Relaxed point defects in La2ZnO4 (Pnma)

Each is one defect in a periodic cell, named by the atoms that it adds and removes. Nearby atoms may have rearranged, and its site needn't be the most stable one. Unless it was free, the lattice is the bulk crystal's, which may come from another functional.

One interstitial Zn atom (La24O48Zn13, charge +1, atomic moments summing to 0.6 μB), loosely relaxed in r2SCAN:
85
Lattice="0 0 11.0442 11.3891 0 0 0 11.5047 0" pbc="T T T"
O 2.814 0.858 0.338
O 2.817 4.887 0.338
O 2.938 8.631 0.442
La 4.098 2.872 0.613
La 4.402 6.719 1.069
La 4.398 10.541 1.067
O 5.894 1.285 1.24
Zn 7.019 2.94 1.215
O 5.879 4.535 1.242
O 5.858 8.629 1.187
Zn 9.462 2.171 1.307
Zn 9.171 6.639 1.302
Zn 9.219 11.009 1.307
O 10.963 6.68 1.93
O 11.075 2.89 2.004
O 10.992 10.516 1.979
La 1.061 8.623 2.121
La 1.1 0.906 2.176
La 1.094 4.811 2.164
O 2.667 2.866 2.579
O 2.499 6.715 2.647
O 2.508 10.521 2.65
O 8.134 2.87 2.813
O 8.145 6.66 2.901
O 8.15 10.587 2.893
La 6.834 8.644 3.361
La 6.744 0.933 3.597
La 6.724 4.822 3.619
O 5.278 6.719 3.606
O 5.278 10.547 3.585
Zn 3.586 2.871 4.208
O 0.2 0.954 4.347
Zn 3.497 6.736 4.255
O 0.204 8.617 4.338
Zn 3.508 10.521 4.257
O 5.469 2.88 4.417
O 0.204 4.799 4.351
La 10.12 2.882 4.471
La 10.099 6.722 4.493
La 10.093 10.528 4.472
O 8.612 0.979 5.109
O 8.609 4.778 5.105
O 8.567 8.624 5.116
O 2.711 2.876 5.873
O 2.785 10.534 5.949
O 2.783 6.729 5.951
La 1.254 0.97 6.543
La 1.266 4.782 6.541
La 1.245 8.632 6.561
O 11.118 2.882 6.716
O 11.151 6.719 6.717
O 11.152 10.534 6.719
Zn 7.911 0.956 6.808
Zn 7.906 4.798 6.802
Zn 7.845 8.633 6.817
O 6.125 0.874 7.409
La 4.655 2.873 7.387
O 6.119 4.884 7.396
O 6.074 8.639 7.486
La 4.555 6.738 7.663
La 4.557 10.538 7.67
O 3.228 1.012 8.116
O 3.232 4.748 8.115
O 3.161 8.636 8.199
O 8.883 0.994 8.429
O 8.883 4.767 8.415
O 8.875 8.628 8.41
La 10.288 2.882 8.922
La 10.276 6.728 8.93
La 10.269 10.531 8.95
O 0.37 0.96 9.066
O 0.369 4.797 9.08
O 0.371 8.628 9.211
Zn 2.147 0.895 9.655
O 5.515 2.884 9.691
Zn 2.152 4.861 9.655
Zn 2.159 8.632 9.804
La 6.963 0.91 9.896
La 6.948 4.849 9.864
O 5.455 6.689 9.906
O 5.456 10.58 9.916
La 6.991 8.644 10.049
O 8.452 6.688 10.637
O 8.451 10.535 10.649
O 8.384 2.913 10.822

O in place of one La atom (La23O49Zn12, charge +1, atomic moments summing to 1.8 μB), loosely relaxed in r2SCAN:
84
Lattice="0 0 11.0442 11.3891 0 0 0 11.5047 0" pbc="T T T"
O 2.971 0.955 0.232
O 2.876 4.792 0.479
O 2.846 8.612 0.452
La 4.429 2.868 0.973
La 4.387 6.699 1.026
La 4.43 10.553 0.969
O 5.946 0.957 1.118
O 5.898 4.799 1.171
O 5.884 8.615 1.154
Zn 9.225 2.838 1.328
Zn 9.228 6.743 1.308
Zn 9.216 10.554 1.27
La 1.061 0.955 1.657
O 11.002 6.725 1.978
O 10.939 10.552 2.035
O 10.96 2.791 2.095
La 1.075 4.768 2.179
La 1.127 8.615 2.203
O 2.437 2.732 2.545
O 2.427 10.674 2.531
O 2.466 6.693 2.707
O 8.132 10.496 2.819
O 8.173 2.875 2.911
O 8.183 6.709 2.891
La 6.76 0.958 3.33
O 5.26 2.845 3.45
La 6.775 4.786 3.371
La 6.714 8.596 3.365
O 5.263 10.57 3.437
O 5.271 6.684 3.586
Zn 3.47 2.875 4.106
Zn 3.467 10.53 4.097
Zn 3.522 6.672 4.285
La 9.939 10.424 4.345
O 0.191 4.784 4.359
O 0.163 8.668 4.402
La 10.114 6.687 4.53
La 10.064 2.928 4.601
O 0.376 0.776 4.74
O 8.64 0.872 5.075
O 8.575 4.777 5.124
O 8.553 8.653 5.102
O 3.098 3.295 5.83
O 3.118 10.053 5.819
O 2.789 6.71 5.984
O 0.666 0.576 6.052
La 1.424 8.589 6.542
La 1.29 4.725 6.585
O 0.02 10.971 6.561
O 10.952 3.102 6.746
O 11.221 6.723 6.706
Zn 7.903 0.921 6.782
Zn 7.86 8.668 6.823
Zn 7.908 4.787 6.854
O 6.119 0.947 7.396
O 6.12 4.787 7.473
O 6.112 8.6 7.496
La 4.596 2.891 7.631
La 4.595 10.506 7.617
La 4.598 6.678 7.69
O 3.2 0.949 8.204
O 3.228 8.596 8.241
O 3.199 4.777 8.251
O 8.979 0.941 8.355
O 8.973 8.764 8.355
O 8.914 4.844 8.453
La 10.318 2.918 8.948
La 10.316 6.762 8.891
O 0.416 8.754 9.042
La 10.305 10.624 9.068
O 0.377 4.837 9.214
Zn 2.06 0.954 9.605
O 5.543 2.892 9.843
Zn 2.158 4.814 9.82
Zn 2.152 8.658 9.789
O 5.541 10.546 9.842
O 5.509 6.703 9.885
La 6.988 0.983 9.964
La 7.016 4.811 10.037
La 6.988 8.62 9.995
O 0.254 0.956 10.092
O 8.549 6.788 10.633
O 8.54 10.568 10.615
O 8.528 2.876 10.661

O in place of one La atom (La23O49Zn12, charge -1, atomic moments summing to 1.7 μB), loosely relaxed in r2SCAN:
84
Lattice="0 0 11.0442 11.3891 0 0 0 11.5047 0" pbc="T T T"
O 2.993 0.972 0.234
O 2.914 8.613 0.432
O 2.939 4.832 0.464
La 4.435 2.882 1.01
La 4.439 10.561 1.006
O 5.94 0.964 1.144
La 4.435 6.715 1.06
O 5.93 4.81 1.196
O 5.917 8.628 1.207
Zn 9.245 2.955 1.286
O 11.118 3.106 1.251
Zn 9.253 6.738 1.313
Zn 9.166 10.469 1.269
La 0.923 1.008 1.697
O 10.994 10.369 1.658
O 11.018 6.745 1.993
La 1.102 4.781 2.141
La 1.158 8.636 2.163
O 2.451 2.774 2.541
O 2.452 10.678 2.534
O 2.542 6.717 2.691
O 8.286 2.905 2.896
O 8.194 6.728 2.885
O 8.199 10.534 2.867
La 6.812 0.983 3.344
La 6.827 4.797 3.398
La 6.781 8.626 3.435
O 5.307 2.858 3.488
O 5.301 10.601 3.5
O 11.135 1.061 3.685
O 5.33 6.694 3.678
Zn 3.477 2.901 4.11
Zn 3.473 10.559 4.108
O 0.178 4.748 4.344
Zn 3.543 6.68 4.295
La 10.122 10.623 4.301
O 0.241 8.706 4.38
La 10.119 6.727 4.518
La 10.098 2.844 4.722
O 8.547 0.9 5.15
O 8.561 4.855 5.143
O 8.571 8.623 5.105
O 3.118 3.323 5.845
O 3.112 10.086 5.834
O 2.796 6.72 5.988
La 1.412 8.583 6.535
La 1.291 4.713 6.593
O 11.216 6.732 6.696
O 0.148 11.12 6.747
Zn 7.933 8.664 6.838
O 10.476 10.272 6.766
Zn 7.929 0.898 6.889
O 11.011 3.069 6.854
Zn 7.928 4.807 6.873
O 6.125 0.951 7.486
O 6.133 4.793 7.491
O 6.132 8.611 7.464
La 4.603 2.908 7.632
La 4.619 10.501 7.621
La 4.608 6.69 7.672
O 3.213 0.946 8.238
O 3.236 8.596 8.229
O 3.224 4.795 8.25
O 8.993 0.927 8.462
O 8.925 4.817 8.477
O 8.904 8.658 8.466
La 10.309 6.733 8.897
La 10.361 2.901 9.068
O 0.425 8.688 9.09
O 0.426 4.865 9.175
La 10.309 10.571 9.201
Zn 2.074 0.938 9.634
Zn 2.184 4.834 9.826
Zn 2.175 8.631 9.787
O 5.499 2.909 9.861
O 5.489 6.709 9.883
O 5.496 10.522 9.854
O 0.27 0.913 10.045
La 6.967 0.984 9.987
La 7.01 4.8 10.033
La 6.971 8.61 10.008
O 8.431 2.874 10.637
O 8.427 10.543 10.632
O 8.539 6.739 10.658

O in place of one La atom (La23O49Zn12, charge -3), loosely relaxed in r2SCAN:
84
Lattice="0 0 11.0442 11.3891 0 0 0 11.5047 0" pbc="T T T"
O 3.013 0.978 0.299
O 2.94 4.839 0.459
O 2.945 8.619 0.458
La 4.418 2.864 0.994
La 4.419 10.592 0.999
O 5.972 0.978 1.138
La 4.44 6.724 1.066
O 5.929 4.816 1.197
O 5.924 8.629 1.204
Zn 9.241 2.958 1.26
Zn 9.258 6.717 1.303
Zn 9.217 10.5 1.261
O 11.099 3.075 1.442
O 11.049 10.405 1.629
La 0.979 0.994 1.718
O 11.026 6.735 1.956
La 1.13 4.792 2.15
La 1.146 8.654 2.141
O 2.471 2.812 2.559
O 2.467 10.65 2.56
O 2.55 6.73 2.695
O 8.28 2.922 2.878
O 8.202 6.72 2.878
O 8.258 10.527 2.879
La 6.863 0.978 3.325
La 6.823 4.797 3.391
La 6.801 8.643 3.406
O 5.335 2.841 3.483
O 5.337 10.619 3.468
O 11.21 1.025 3.748
O 5.331 6.714 3.674
Zn 3.516 2.924 4.119
Zn 3.519 10.521 4.11
O 0.201 4.783 4.336
Zn 3.542 6.728 4.311
O 0.236 8.671 4.328
La 10.123 6.731 4.536
La 10.16 10.627 4.481
La 10.145 2.852 4.644
O 8.559 0.95 5.131
O 8.548 4.852 5.128
O 8.508 8.56 5.109
O 3.118 3.388 5.829
O 3.185 9.994 5.814
O 2.792 6.74 5.996
La 1.327 8.688 6.55
La 1.308 4.758 6.575
O 11.192 6.712 6.712
O 0.157 10.893 6.721
Zn 7.891 0.936 6.847
O 10.995 3.127 6.799
O 10.454 9.864 6.772
Zn 7.891 4.819 6.851
Zn 7.907 8.649 6.855
O 6.1 0.972 7.436
O 6.101 4.826 7.482
O 6.098 8.641 7.482
La 4.532 2.882 7.642
La 4.533 10.57 7.649
La 4.578 6.732 7.682
O 3.282 0.981 8.226
O 3.202 4.829 8.262
O 3.184 8.62 8.263
O 8.947 0.961 8.414
O 8.893 4.814 8.451
O 8.843 8.59 8.497
La 10.285 6.728 8.911
La 10.357 2.872 9
La 10.335 10.591 9.039
O 0.396 4.845 9.213
O 0.378 8.634 9.247
Zn 2.102 0.968 9.635
Zn 2.163 4.841 9.83
Zn 2.156 8.621 9.835
O 5.506 2.906 9.865
O 5.48 6.722 9.891
O 5.512 10.553 9.873
O 0.256 0.961 9.958
La 6.987 0.983 9.981
La 6.983 4.798 10.007
La 6.962 8.64 10.012
O 8.448 2.884 10.62
O 8.465 10.568 10.619
O 8.504 6.706 10.669

O in place of one La atom (La23O49Zn12, charge -5), loosely relaxed in r2SCAN:
84
Lattice="0 0 11.0442 11.3891 0 0 0 11.5047 0" pbc="T T T"
O 3.119 0.934 0.012
O 2.849 4.77 0.348
O 2.835 8.496 0.269
La 4.236 10.535 0.767
La 4.222 2.815 0.958
O 5.975 4.768 1.122
O 5.839 8.655 1.148
La 4.363 6.642 1.152
Zn 8.93 3.017 1.33
Zn 9.211 6.609 1.303
Zn 9.076 10.47 1.256
O 5.687 0.902 1.356
O 10.759 10.108 1.946
O 10.624 3.388 2.017
O 10.976 6.639 1.971
La 1.122 8.586 2.117
La 1.217 4.593 2.254
O 2.569 2.667 2.543
O 2.43 6.718 2.599
O 2.991 9.98 2.641
O 8.044 10.654 2.849
O 7.87 2.853 2.904
O 8.102 6.674 2.858
O 4.186 4.677 3.275
La 6.777 8.67 3.41
La 6.546 4.806 3.491
La 6.617 0.951 3.639
O 5.317 7.022 3.779
Zn 3.573 3.012 4.155
Zn 3.525 6.336 4.176
O 0.195 8.571 4.341
Zn 3.685 10.324 4.288
La 10.107 10.556 4.329
La 10.028 2.852 4.371
O 0.208 4.767 4.403
La 10.078 6.66 4.395
O 11.355 0.961 4.452
O 5.532 10.472 4.735
O 5.42 2.601 4.844
O 8.542 0.94 5.096
O 8.538 4.812 5.074
O 8.597 8.595 5.069
O 2.618 2.905 5.852
O 2.753 6.642 5.896
O 2.661 10.473 5.861
La 1.22 0.946 6.382
La 1.242 4.747 6.53
La 1.242 8.588 6.462
O 11.061 2.885 6.718
O 11.085 6.681 6.69
O 11.1 10.47 6.676
Zn 7.888 0.935 6.798
Zn 7.874 4.778 6.783
Zn 7.855 8.583 6.753
La 4.638 2.818 7.26
La 4.653 10.509 7.343
O 6.08 4.834 7.363
O 6.154 0.901 7.532
O 6.107 8.509 7.451
La 4.542 6.666 7.586
O 3.26 0.925 7.887
O 3.201 8.626 8.047
O 3.216 4.71 8.09
O 8.884 0.937 8.413
O 8.862 4.744 8.395
O 8.865 8.59 8.37
La 10.271 10.51 8.847
La 10.274 2.842 8.907
La 10.246 6.671 8.887
O 0.404 0.926 8.976
O 0.384 4.771 9.112
O 0.356 8.575 9.069
Zn 2.216 0.952 9.486
Zn 2.164 8.546 9.616
O 5.484 2.848 9.727
Zn 2.204 4.749 9.673
O 5.481 10.477 9.689
O 5.396 6.674 9.84
La 6.873 0.937 9.964
La 6.867 4.747 9.991
La 6.897 8.575 9.988
O 8.411 2.817 10.603
O 8.49 6.68 10.627
O 8.422 10.516 10.568

O in place of one La atom (La23O49Zn12, charge +2, atomic moments summing to 0.9 μB), loosely relaxed in r2SCAN:
84
Lattice="0 0 11.0442 11.3891 0 0 0 11.5047 0" pbc="T T T"
O 2.964 0.956 0.214
O 2.84 8.615 0.447
O 2.868 4.782 0.484
La 4.436 2.874 0.968
La 4.385 6.697 1.028
La 4.436 10.542 0.964
O 5.938 0.956 1.12
O 5.899 4.792 1.169
O 5.884 8.615 1.153
Zn 9.224 2.833 1.332
Zn 9.225 6.741 1.311
Zn 9.202 10.547 1.273
La 1.041 0.942 1.648
O 10.996 6.724 1.985
O 10.931 10.553 2.036
O 10.953 2.786 2.111
La 1.069 4.778 2.18
La 1.123 8.61 2.198
O 2.436 10.675 2.536
O 2.43 2.714 2.554
O 2.46 6.69 2.703
O 8.118 10.487 2.82
O 8.167 2.865 2.904
O 8.174 6.698 2.888
La 6.762 0.947 3.334
La 6.776 4.788 3.372
La 6.715 8.585 3.365
O 5.238 2.836 3.456
O 5.248 10.565 3.451
O 5.269 6.679 3.575
Zn 3.455 2.868 4.107
Zn 3.46 10.542 4.1
Zn 3.52 6.67 4.279
La 9.925 10.422 4.35
O 0.192 4.786 4.357
O 0.162 8.67 4.4
La 10.11 6.689 4.529
La 10.056 2.93 4.62
O 0.377 0.775 4.735
O 8.63 0.871 5.08
O 8.568 4.782 5.124
O 8.549 8.641 5.098
O 3.11 3.306 5.825
O 3.114 10.103 5.824
O 0.675 0.572 6.043
O 2.802 6.718 5.982
La 1.425 8.575 6.54
La 1.293 4.728 6.589
O 0.027 10.972 6.555
O 10.964 3.104 6.744
O 11.233 6.722 6.707
Zn 7.903 0.926 6.79
Zn 7.87 8.663 6.824
Zn 7.917 4.793 6.857
O 6.12 0.955 7.417
O 6.129 4.798 7.478
O 6.12 8.606 7.495
La 4.634 2.924 7.621
La 4.627 10.5 7.624
La 4.6 6.689 7.694
O 3.178 0.956 8.21
O 3.236 8.613 8.232
O 3.209 4.772 8.254
O 8.981 0.941 8.359
O 8.98 8.755 8.357
O 8.923 4.85 8.457
La 10.312 2.921 8.928
La 10.324 6.763 8.903
O 0.425 8.753 9.025
La 10.298 10.617 9.063
O 0.391 4.832 9.196
Zn 2.045 0.962 9.608
O 5.543 2.891 9.836
Zn 2.165 4.81 9.821
Zn 2.158 8.661 9.78
O 5.538 10.543 9.836
O 5.509 6.707 9.89
La 6.996 0.976 9.965
La 7.02 4.826 10.033
La 6.994 8.613 9.993
O 0.251 0.962 10.1
O 8.552 6.785 10.636
O 8.538 10.561 10.614
O 8.535 2.881 10.665

O in place of one La atom (La23O49Zn12, charge -2, atomic moments summing to 0.8 μB), loosely relaxed in r2SCAN:
84
Lattice="0 0 11.0442 11.3891 0 0 0 11.5047 0" pbc="T T T"
O 3.029 0.97 0.303
O 2.915 8.606 0.437
O 2.939 4.837 0.467
La 4.418 2.855 1.002
La 4.418 10.584 1.006
O 5.971 0.96 1.15
La 4.443 6.718 1.063
O 5.935 4.816 1.199
O 5.924 8.622 1.213
Zn 9.239 2.947 1.276
O 11.113 3.1 1.289
Zn 9.245 6.735 1.31
Zn 9.168 10.469 1.267
O 11.003 10.363 1.626
La 0.961 1.003 1.669
O 11.01 6.742 1.987
La 1.107 4.784 2.139
La 1.157 8.634 2.16
O 2.439 2.798 2.549
O 2.44 10.646 2.55
O 2.543 6.72 2.696
O 8.284 2.903 2.892
O 8.191 6.728 2.886
O 8.208 10.527 2.869
La 6.814 0.981 3.35
La 6.819 4.788 3.395
La 6.773 8.631 3.434
O 5.314 2.847 3.485
O 5.306 10.606 3.503
O 11.156 1.043 3.692
O 5.331 6.694 3.688
Zn 3.481 2.93 4.105
Zn 3.477 10.533 4.111
O 0.176 4.759 4.339
Zn 3.542 6.68 4.301
La 10.13 10.628 4.298
O 0.23 8.704 4.377
La 10.115 6.726 4.523
La 10.115 2.84 4.694
O 8.569 0.902 5.141
O 8.558 4.851 5.14
O 8.56 8.618 5.11
O 3.132 3.413 5.822
O 3.097 10.054 5.828
O 2.788 6.73 5.991
La 1.416 8.59 6.536
La 1.299 4.713 6.585
O 11.211 6.736 6.694
O 0.144 11.105 6.74
O 11.007 3.064 6.838
Zn 7.916 8.661 6.845
O 10.463 10.271 6.772
Zn 7.937 0.895 6.876
Zn 7.919 4.802 6.869
O 6.135 0.952 7.453
O 6.13 4.798 7.499
O 6.12 8.617 7.476
La 4.551 2.869 7.64
La 4.561 10.556 7.644
La 4.612 6.691 7.671
O 3.29 0.953 8.211
O 3.218 8.59 8.237
O 3.21 4.809 8.261
O 8.995 0.924 8.452
O 8.923 4.815 8.472
O 8.899 8.654 8.469
La 10.296 6.733 8.894
La 10.373 2.88 9.059
O 0.411 8.681 9.117
O 0.411 4.863 9.191
La 10.329 10.592 9.219
Zn 2.135 0.947 9.633
Zn 2.173 4.838 9.833
Zn 2.166 8.623 9.797
O 5.505 2.903 9.871
O 5.482 6.711 9.888
O 5.504 10.527 9.87
O 0.282 0.924 10.011
La 6.962 0.985 9.975
La 6.992 4.787 10.019
La 6.958 8.619 10
O 8.436 2.871 10.626
O 8.431 10.549 10.63
O 8.529 6.733 10.656

O in place of one La atom (La23O49Zn12, charge -4, atomic moments summing to 0.9 μB), loosely relaxed in r2SCAN:
84
Lattice="0 0 11.0442 11.3891 0 0 0 11.5047 0" pbc="T T T"
O 3.086 0.981 0.07
O 2.837 4.782 0.343
O 2.845 8.538 0.268
La 4.244 10.556 0.782
La 4.29 2.847 0.869
O 5.948 4.743 1.129
La 4.358 6.671 1.117
O 5.83 8.656 1.17
O 5.715 0.933 1.319
Zn 9.007 2.992 1.309
Zn 9.205 6.613 1.312
Zn 9.03 10.451 1.268
O 10.693 3.373 2.004
O 10.979 6.641 1.967
O 10.719 10.132 1.964
La 1.098 8.651 2.101
La 1.191 4.705 2.23
O 2.654 2.683 2.639
O 2.424 6.793 2.584
O 2.931 10.075 2.629
O 7.925 2.823 2.875
O 8.095 6.652 2.867
O 7.996 10.586 2.862
O 3.93 4.61 3.18
La 6.737 8.632 3.43
La 6.586 4.742 3.462
La 6.645 0.922 3.608
O 5.289 6.836 3.681
Zn 3.464 6.355 4.16
Zn 3.63 2.987 4.255
O 0.196 8.575 4.341
Zn 3.641 10.367 4.282
La 10.098 10.544 4.341
La 10.072 2.838 4.358
O 0.233 4.783 4.394
La 10.075 6.668 4.402
O 11.377 0.942 4.465
O 5.509 10.464 4.665
O 5.498 2.698 4.782
O 8.547 0.93 5.077
O 8.528 4.784 5.055
O 8.572 8.573 5.068
O 2.655 2.876 5.902
O 2.772 6.628 5.899
O 2.665 10.48 5.885
La 1.215 0.932 6.417
La 1.24 4.742 6.542
La 1.238 8.586 6.468
O 11.075 2.883 6.703
O 11.09 6.679 6.682
O 11.097 10.459 6.687
Zn 7.898 0.929 6.784
Zn 7.862 4.762 6.767
Zn 7.857 8.581 6.763
La 4.653 2.819 7.346
O 6.085 4.832 7.398
O 6.099 8.507 7.442
La 4.655 10.504 7.37
O 6.159 0.906 7.511
La 4.548 6.665 7.62
O 3.271 0.91 7.936
O 3.216 4.712 8.112
O 3.201 8.621 8.05
O 8.89 0.929 8.4
O 8.865 4.745 8.376
O 8.861 8.593 8.377
La 10.277 2.836 8.897
La 10.242 6.673 8.881
La 10.271 10.508 8.866
O 0.407 0.918 8.977
O 0.369 4.772 9.088
O 0.355 8.574 9.068
Zn 2.208 0.951 9.523
Zn 2.16 8.565 9.619
O 5.488 2.853 9.74
Zn 2.166 4.755 9.678
O 5.479 10.485 9.705
La 6.904 0.925 9.95
O 5.414 6.681 9.867
La 6.91 4.761 9.981
La 6.906 8.59 9.985
O 8.426 2.819 10.597
O 8.486 6.675 10.634
O 8.408 10.521 10.572

O in place of one Zn atom (La24O49Zn11, charge +2), loosely relaxed in r2SCAN:
84
Lattice="0 0 11.0442 11.3891 0 0 0 11.5047 0" pbc="T T T"
O 2.903 4.802 0.426
O 2.898 8.646 0.425
La 4.471 2.951 1.029
La 4.406 6.726 1.039
La 4.473 10.473 1.051
O 5.81 0.957 1.165
O 5.894 4.795 1.189
O 5.907 8.643 1.196
Zn 9.214 2.897 1.301
Zn 9.243 6.72 1.317
Zn 9.181 10.524 1.318
O 10.973 2.901 1.978
O 11.025 6.717 1.951
O 10.963 10.532 1.959
La 0.986 0.956 2.173
La 1.116 4.799 2.157
La 1.113 8.635 2.158
O 2.519 2.752 2.583
O 2.511 10.663 2.599
O 2.506 6.715 2.658
O 8.158 2.876 2.871
O 8.193 6.716 2.888
O 8.151 10.55 2.901
La 6.755 0.967 3.398
La 6.784 4.802 3.418
La 6.78 8.622 3.438
O 5.261 2.899 3.596
O 5.295 6.708 3.591
O 5.262 10.538 3.609
Zn 3.475 2.773 4.24
Zn 3.474 10.649 4.245
Zn 3.532 6.713 4.252
O 0.171 0.96 4.351
O 0.234 4.786 4.357
O 0.226 8.655 4.358
La 10.066 2.897 4.504
La 10.131 6.718 4.489
La 10.059 10.536 4.515
O 8.528 0.973 5.127
O 8.587 4.812 5.11
O 8.597 8.612 5.112
O 2.848 2.759 5.996
O 2.819 6.713 5.954
O 2.842 10.663 5.994
La 1.196 0.966 6.56
La 1.291 4.793 6.561
La 1.293 8.636 6.562
O 11.164 2.894 6.686
O 11.218 6.715 6.701
O 11.173 10.547 6.701
Zn 7.811 0.972 6.824
Zn 7.866 4.805 6.802
Zn 7.915 8.597 6.819
O 6.087 4.79 7.428
O 6.107 8.626 7.391
O 6.037 0.967 7.502
La 4.676 10.45 7.633
La 4.651 2.962 7.686
La 4.591 6.719 7.685
O 3.22 4.791 8.183
O 3.223 8.649 8.179
O 8.87 0.952 8.395
O 8.888 4.806 8.391
O 8.899 8.604 8.418
O 3.131 0.93 8.664
La 10.276 2.908 8.908
La 10.328 6.709 8.917
La 10.29 10.533 8.931
O 0.33 1.023 8.988
O 0.412 4.793 9.097
O 0.414 8.638 9.098
O 2.41 0.439 9.715
Zn 2.17 4.783 9.773
Zn 2.176 8.661 9.768
O 5.522 2.911 9.869
O 5.522 6.721 9.877
O 5.498 10.522 9.856
La 6.972 0.951 10.028
La 7.016 4.82 10.037
La 7.017 8.619 10.039
O 8.51 2.879 10.641
O 8.498 10.554 10.647
O 8.542 6.713 10.651
O 2.769 0.975 10.913

O in place of one Zn atom (La24O49Zn11, charge -2), loosely relaxed in r2SCAN:
84
Lattice="0 0 11.0442 11.3891 0 0 0 11.5047 0" pbc="T T T"
O 2.233 11.341 0.043
O 2.98 1.049 0.429
O 2.912 4.802 0.394
O 2.902 8.506 0.426
La 4.338 10.544 0.948
La 4.428 2.879 0.996
La 4.424 6.713 1.019
O 5.915 0.968 1.184
O 5.907 4.774 1.173
O 5.894 8.637 1.181
Zn 9.239 2.881 1.26
Zn 9.24 6.726 1.268
Zn 9.229 10.539 1.281
O 11.029 2.862 1.849
O 11.024 6.719 1.872
La 1.13 0.906 2.046
O 10.983 10.5 1.962
La 1.121 4.783 2.102
La 1.135 8.636 2.125
O 2.513 2.889 2.614
O 2.515 6.685 2.658
O 2.53 10.512 2.711
O 8.211 2.879 2.85
O 8.204 6.717 2.852
O 8.189 10.551 2.864
La 6.804 0.956 3.375
La 6.823 4.788 3.372
La 6.804 8.649 3.376
O 5.318 2.886 3.597
O 5.329 6.708 3.617
O 5.347 10.554 3.696
Zn 3.528 2.911 4.211
Zn 3.547 6.711 4.24
O 0.178 0.962 4.279
O 0.208 4.816 4.296
O 0.212 8.606 4.326
Zn 3.559 10.524 4.286
La 10.144 2.862 4.464
La 10.107 6.718 4.481
La 10.139 10.561 4.484
O 8.593 0.97 5.094
O 8.583 4.802 5.084
O 8.575 8.623 5.099
O 2.783 2.993 5.89
O 2.807 6.741 5.927
O 2.767 10.481 5.946
La 1.284 4.821 6.534
O 11.162 2.967 6.64
La 1.281 8.649 6.561
La 1.297 0.982 6.671
O 11.164 6.725 6.683
O 11.164 10.507 6.673
Zn 7.837 0.971 6.778
Zn 7.839 4.825 6.775
Zn 7.842 8.653 6.798
O 6.067 0.979 7.403
O 6.064 4.836 7.405
O 6.066 8.647 7.433
La 4.525 2.857 7.654
La 4.574 6.744 7.663
La 4.501 10.623 7.685
O 3.257 1.01 7.944
O 3.171 4.839 8.169
O 3.173 8.631 8.199
O 8.805 0.974 8.398
O 8.861 4.848 8.367
O 8.872 8.653 8.387
O 0.214 1.022 8.802
La 10.293 2.867 8.855
La 10.268 6.746 8.893
La 10.333 10.627 8.895
O 0.365 4.835 9.137
O 0.372 8.645 9.143
Zn 2.144 4.807 9.756
Zn 2.145 8.719 9.791
O 5.519 2.901 9.86
O 5.508 6.724 9.861
O 5.516 10.563 9.864
La 6.984 0.976 10.008
La 6.987 4.806 9.98
La 6.981 8.658 9.998
O 8.499 2.9 10.616
O 8.496 6.735 10.625
O 8.512 10.572 10.632

O in place of one Zn atom (La24O49Zn11, charge +1, atomic moments summing to 0.9 μB), loosely relaxed in r2SCAN:
84
Lattice="0 0 11.0442 11.3891 0 0 0 11.5047 0" pbc="T T T"
O 2.904 4.797 0.426
O 2.906 8.641 0.424
La 4.485 2.96 1.036
La 4.413 6.715 1.034
La 4.482 10.472 1.054
O 5.806 0.96 1.182
O 5.905 4.802 1.199
O 5.908 8.631 1.198
Zn 9.212 2.903 1.308
Zn 9.245 6.719 1.321
Zn 9.21 10.524 1.307
O 11.032 6.712 1.941
O 10.983 2.899 1.965
O 10.986 10.53 1.954
La 1.006 0.962 2.181
La 1.119 4.798 2.162
La 1.12 8.625 2.161
O 2.529 2.766 2.596
O 2.522 10.65 2.603
O 2.516 6.713 2.651
O 8.157 2.881 2.883
O 8.199 6.716 2.895
O 8.161 10.549 2.885
La 6.754 0.962 3.402
La 6.786 4.81 3.431
La 6.789 8.62 3.434
O 5.274 2.901 3.624
O 5.304 6.717 3.603
O 5.273 10.528 3.628
O 0.165 0.957 4.34
Zn 3.483 2.783 4.257
Zn 3.534 6.715 4.251
Zn 3.48 10.638 4.257
O 0.237 4.792 4.353
O 0.235 8.637 4.351
La 10.074 2.899 4.504
La 10.13 6.714 4.49
La 10.073 10.526 4.506
O 8.535 0.962 5.118
O 8.591 4.816 5.11
O 8.599 8.612 5.106
O 2.834 2.768 6.005
O 2.816 6.713 5.951
O 2.83 10.648 6.002
La 1.176 0.962 6.609
La 1.289 4.797 6.565
La 1.287 8.629 6.564
O 11.158 2.916 6.663
O 11.206 6.712 6.697
O 11.158 10.514 6.67
Zn 7.781 0.965 6.804
Zn 7.865 4.814 6.806
Zn 7.896 8.606 6.81
O 5.99 0.966 7.448
O 6.064 4.788 7.388
O 6.086 8.621 7.376
La 4.66 10.454 7.648
La 4.636 2.965 7.69
La 4.584 6.712 7.677
O 3.207 4.801 8.192
O 3.215 8.636 8.184
O 8.795 0.959 8.396
O 8.87 4.834 8.4
O 8.88 8.605 8.41
O 3.16 0.962 8.684
O 0.262 0.982 8.864
La 10.277 2.87 8.889
La 10.308 6.717 8.912
La 10.282 10.566 8.897
O 0.399 4.797 9.1
O 0.403 8.639 9.102
O 2.513 0.428 9.778
Zn 2.154 4.779 9.778
Zn 2.163 8.658 9.771
O 5.532 2.923 9.875
O 5.521 6.72 9.873
O 5.509 10.513 9.865
La 6.974 0.957 10.034
La 7.033 4.822 10.038
La 7.03 8.617 10.033
O 8.502 2.878 10.651
O 8.538 6.721 10.66
O 8.499 10.553 10.651
O 2.859 1.012 10.972
